Relaxed structures from a DFT study of the aqueous cleavage of the Si-Si bond of SiH2(OH)-SiF3 (a cluster model of silicon) by HF; 3 further explicit waters

They can include metastable forms and fragments. Learned potentials proposed many of the starting structures.

The reactants' complex (4 F, 10 H, 4 O and 2 Si atoms, singlet), relaxed in B3LYP-D4 in a continuum of water:
20
pbc="F F F"
O 0.75 1.541 0.491
Si -0.79 2.063 0.736
Si -2.268 0.29 0.285
F -3.818 0.663 0.469
F -2.035 -0.995 1.216
F -2.158 -0.274 -1.217
F 0.922 -2.659 0.425
O 1.374 0.583 -2.037
O 1.634 -0.483 1.893
O 0.386 -1.873 -1.776
H 1.099 0.779 1.057
H -1.047 2.497 2.129
H -1.077 3.145 -0.229
H 0.677 -2.319 -0.523
H 2.331 0.608 -2.19
H 1.239 0.992 -1.152
H 1.366 -1.304 1.421
H 1.214 -0.541 2.765
H -0.574 -1.757 -1.867
H 0.775 -0.956 -1.897

The products' complex (4 F, 10 H, 4 O and 2 Si atoms, singlet), relaxed in B3LYP-D4 in a continuum of water:
20
pbc="F F F"
O 0.239 0.201 0.889
Si 0.753 0.442 2.418
Si 2.097 0.238 -1.187
F 1.901 1.781 -0.853
F 3.175 0.228 -2.371
F 2.852 -0.469 0.025
F 1.912 1.581 2.426
O -1.655 1.534 -0.26
O -0.828 -2.21 -0.119
O -2.581 -0.654 -1.576
H -0.493 0.778 0.48
H 1.384 -0.795 2.903
H -0.325 0.961 3.282
H -1.301 2.195 -0.875
H -2.033 0.813 -0.831
H -1.264 -2.722 0.578
H 0.9 -0.437 -1.645
H -0.407 -1.455 0.344
H -1.986 -1.296 -1.115
H -2.34 -0.713 -2.513

An intermediate (4 F, 10 H, 4 O and 2 Si atoms, singlet), relaxed in B3LYP-D4 in a continuum of water:
20
pbc="F F F"
O 0.85 -0.387 -0.848
Si -0.144 -2.133 -1.25
Si -1.653 -1.431 0.398
F -2.859 -2.448 0.71
F -2.396 -0.045 0.047
F -0.985 -1.161 1.837
F -0.959 -3.588 -1.58
O -0.407 1.999 -1.019
O 0.317 2.176 1.691
O 2.01 0.048 1.485
H 0.407 0.486 -1.014
H 1.114 -2.751 -0.794
H -0.314 -1.539 -2.589
H -1.364 1.905 -1.156
H -0.119 2.671 -1.658
H 0.692 3.045 1.897
H 0.043 2.23 0.749
H 1.35 -0.286 0.018
H 2.932 0.34 1.412
H 1.486 0.87 1.665

An intermediate (4 F, 10 H, 4 O and 2 Si atoms, singlet), relaxed in B3LYP-D4 in a continuum of water:
20
pbc="F F F"
O -0.852 1.139 -1.063
Si -1.243 2.108 0.284
Si 0.187 0.632 1.743
F 1.795 0.388 1.445
F 0.277 1.236 3.264
F -0.256 -0.923 2.088
F -2.223 3.128 -0.694
O 0.224 -1.125 -1.606
O -0.792 -2.818 0.036
O 2.688 -0.934 -0.906
H -1.264 1.453 -1.885
H -0.343 3.218 0.69
H -2.372 1.739 1.177
H -0.199 -1.825 -0.986
H 1.221 -1.06 -1.371
H -0.761 -2.329 0.88
H -1.733 -2.994 -0.124
H -0.202 -0.223 -1.379
H 2.625 -0.415 -0.082
H 3.221 -0.393 -1.511

An intermediate (4 F, 10 H, 4 O and 2 Si atoms, singlet), relaxed in B3LYP-D4 in a continuum of water:
20
pbc="F F F"
O 0.981 -1.183 -0.945
Si 0.354 -2.684 -1.17
Si -1.729 1.588 -1.752
F -2.14 0.415 -0.585
F -0.244 0.83 -2.163
F -1.012 2.652 -0.629
F -0.934 -2.869 -0.2
O -1.284 -0.001 1.989
O 1.185 0.075 1.385
O 1.447 2.474 0.581
H 0.567 -0.424 -1.427
H -0.134 -2.855 -2.549
H 1.359 -3.66 -0.725
H 0.582 2.65 0.153
H 0.197 0.014 1.694
H -1.582 -0.87 2.302
H 1.334 1.061 1.103
H 1.22 -0.459 0.538
H 1.525 3.127 1.296
H -1.693 0.117 1.105
